Relaxed structures from a DFT study of the aqueous cleavage of the Si-N bond of SiF3-NHSiH3 (a cluster model of silicon nitride) by H3PO4 with H3O⁺; 3 further explicit waters, its parts already together

They can include metastable forms and fragments. Learned potentials proposed many of the starting structures.

The reactants' complex (3 F, 16 H, 1 N, 8 O, 1 P and 2 Si atoms, charge +1, singlet), relaxed in B3LYP-D4 in a continuum of water:
31
pbc="F F F"
F 0.693 1.509 2.593
Si -0.311 0.27 2.686
F 0.489 -1.027 2.184
F -0.322 -0.004 4.277
N -1.927 0.476 2.302
Si -2.838 0.968 0.892
O 0.54 3.052 -0.071
P 0.557 1.581 -0.628
O 2.074 1.264 -0.741
O -0.033 1.711 -2.067
O -0.186 0.591 0.219
O -0.8 -0.528 -3.253
O 2.938 -0.757 0.627
O -0.475 -1.739 -0.93
O 1.822 -2.764 -0.89
H -2.525 0.339 3.122
H -2.408 2.281 0.358
H -4.226 1.112 1.402
H -2.852 -0.039 -0.19
H -0.34 3.462 0.016
H 2.428 0.494 -0.176
H -0.313 0.863 -2.534
H -0.641 -1.416 -1.867
H -0.227 -0.811 -3.986
H -1.699 -0.491 -3.62
H 2.43 -0.845 1.453
H 3.872 -0.724 0.889
H 0.465 -2.205 -0.916
H -0.387 -0.887 -0.393
H 2.346 -2.129 -0.345
H 1.855 -3.609 -0.414

The products' complex (3 F, 16 H, 1 N, 8 O, 1 P and 2 Si atoms, charge +1, singlet), relaxed in B3LYP-D4 in a continuum of water:
31
pbc="F F F"
F 1.315 -2.399 3.865
Si 0.541 -0.992 3.604
F 0.903 -0.492 5.171
F -1.054 -0.926 3.934
N -1.56 0.413 -2.268
Si -1.384 2.192 -2.661
O -2.051 -2.445 1.45
P -0.88 -1.556 0.865
O -0.337 -2.377 -0.35
O -1.337 -0.179 0.464
O 0.192 -1.558 1.955
O 0.871 -1.054 -2.226
O 2.262 1.054 -1.138
O 0.571 1.516 0.784
O 1.327 0.333 2.95
H -0.725 -0.142 -2.557
H -1.339 2.277 -4.132
H -0.124 2.608 -2.022
H -2.569 2.85 -2.083
H -2.824 -2.553 0.868
H 2.343 1.803 -1.753
H 0.949 1.111 1.64
H -1.632 0.229 -1.237
H 0.176 -1.864 -1.064
H 1.377 -1.577 -2.867
H 1.477 -0.35 -1.89
H 3.165 0.878 -0.824
H -0.238 0.924 0.58
H 1.25 1.363 0.045
H 1.716 0.932 3.607
H -2.383 -0.019 -2.71

An intermediate (3 F, 16 H, 1 N, 8 O, 1 P and 2 Si atoms, charge +1, singlet), relaxed in B3LYP-D4 in a continuum of water:
31
pbc="F F F"
F -1.657 2.959 -0.274
Si -0.611 1.663 -0.377
F 0.61 2.477 0.404
F -0.052 2.099 -1.907
N -2.032 0.669 -1.235
Si -1.804 -1.082 -1.67
O 2.181 0.006 1.338
P 1.681 -0.471 -0.062
O 1.52 -2.016 -0.069
O 2.77 -0.157 -1.082
O 0.323 0.152 -0.384
O -1.328 1.082 1.251
O 2.538 1.762 -2.603
O 0.09 -0.38 2.873
O -0.087 -2.884 1.798
H -2.278 1.192 -2.086
H -0.666 -1.189 -2.597
H -1.64 -1.843 -0.422
H -3.059 -1.476 -2.349
H 1.491 -0.089 2.066
H 0.208 -3.667 2.293
H -0.072 -1.337 2.688
H 0.907 -2.404 0.642
H -2.871 0.753 -0.646
H -0.792 0.527 1.909
H 0.01 -0.247 3.831
H -1.818 1.758 1.75
H 1.611 2.051 -2.45
H 2.687 0.7 -1.735
H -0.959 -3.116 1.437
H 3.098 2.509 -2.333

An intermediate (3 F, 16 H, 1 N, 8 O, 1 P and 2 Si atoms, charge +1, singlet), relaxed in B3LYP-D4 in a continuum of water:
31
pbc="F F F"
F -2.285 0.508 1.24
Si -0.92 -0.183 1.835
F -0.773 -1.763 1.366
F -1.743 -0.661 3.213
N 0.305 0.633 2.689
Si 1.755 1.391 2.105
O 0.997 0.745 -1.933
P -0.305 0.87 -1.098
O -1.497 0.193 -1.838
O -0.615 2.377 -1.076
O -0.071 0.26 0.273
O -1.187 -2.344 -2.497
O -2.49 3.218 0.388
O 0.585 -2.782 -0.666
O 2.575 -1.194 -1.174
H 0.206 0.612 3.703
H 2.652 0.446 1.393
H 2.47 1.892 3.307
H 1.489 2.539 1.206
H 1.644 0.015 -1.669
H -1.404 -0.779 -2.084
H -1.389 2.735 -0.476
H -0.077 -2.665 -1.433
H -0.905 -2.464 -3.42
H -1.982 -2.893 -2.388
H -2.683 2.452 0.958
H -2.187 3.918 0.99
H 1.396 -2.196 -0.855
H 0.135 -2.414 0.138
H 3.079 -0.944 -0.379
H 3.226 -1.523 -1.816

An intermediate (3 F, 16 H, 1 N, 8 O, 1 P and 2 Si atoms, charge +1, singlet), relaxed in B3LYP-D4 in a continuum of water:
31
pbc="F F F"
F -2.024 1.657 0.592
Si -0.86 1.639 -0.535
F -1.067 2.53 -1.872
F -0.06 2.892 0.235
N -1.799 0.195 -1.39
Si -0.968 -0.662 -2.764
O 1.394 0.439 1.879
P 1.716 0.285 0.427
O 2.165 -1.14 -0.01
O 2.905 1.153 -0.061
O 0.447 0.608 -0.45
O -0.765 -0.368 2.864
O -1.757 -1.626 0.915
O 2.599 3.68 0.135
O 0.431 -3.082 0.197
H -2.728 0.523 -1.683
H -0.095 0.309 -3.448
H -0.211 -1.781 -2.18
H -2.036 -1.146 -3.664
H 0.156 -0.036 2.489
H 0.692 -3.777 0.823
H 2.829 2.173 0.056
H 1.497 -1.893 0.098
H -1.981 -0.502 -0.639
H -0.592 -0.973 3.607
H 2.936 4.066 0.959
H -1.222 -0.915 2.098
H 1.626 3.703 0.216
H -2.53 -2.174 1.125
H 0.339 -3.526 -0.663
H -1.038 -2.25 0.641

An intermediate (3 F, 16 H, 1 N, 8 O, 1 P and 2 Si atoms, charge +1, singlet), relaxed in B3LYP-D4 in a continuum of water:
31
pbc="F F F"
F -3.008 1.423 -0.268
Si -1.53 0.686 -0.569
F -0.813 1.562 0.707
F -2.144 -0.174 -1.875
N -1.107 2.154 -1.778
Si -0.085 3.517 -1.161
O 2.196 -0.867 0.1
P 1.133 -1.035 -1.017
O 0.486 -2.437 -0.942
O 1.88 -1.102 -2.394
O 0.153 0.105 -1
O -1.815 -0.647 0.526
O -0.448 -1.334 2.426
O 1.335 0.605 2.023
O 0.485 -3.609 1.366
H -2 2.528 -2.122
H 1.19 2.96 -0.679
H 0.149 4.412 -2.317
H -0.851 4.22 -0.117
H 1.936 -0.257 0.879
H 1.36 -3.938 1.632
H 2.255 -0.264 -2.72
H 0.485 -2.918 -0.046
H -0.661 1.749 -2.611
H -2.208 -1.429 0.111
H 0.671 1.199 1.611
H -1.078 -1.012 1.57
H 1.902 1.144 2.597
H 0.295 -0.67 2.472
H -0.119 -4.367 1.445
H -0.046 -2.205 2.152
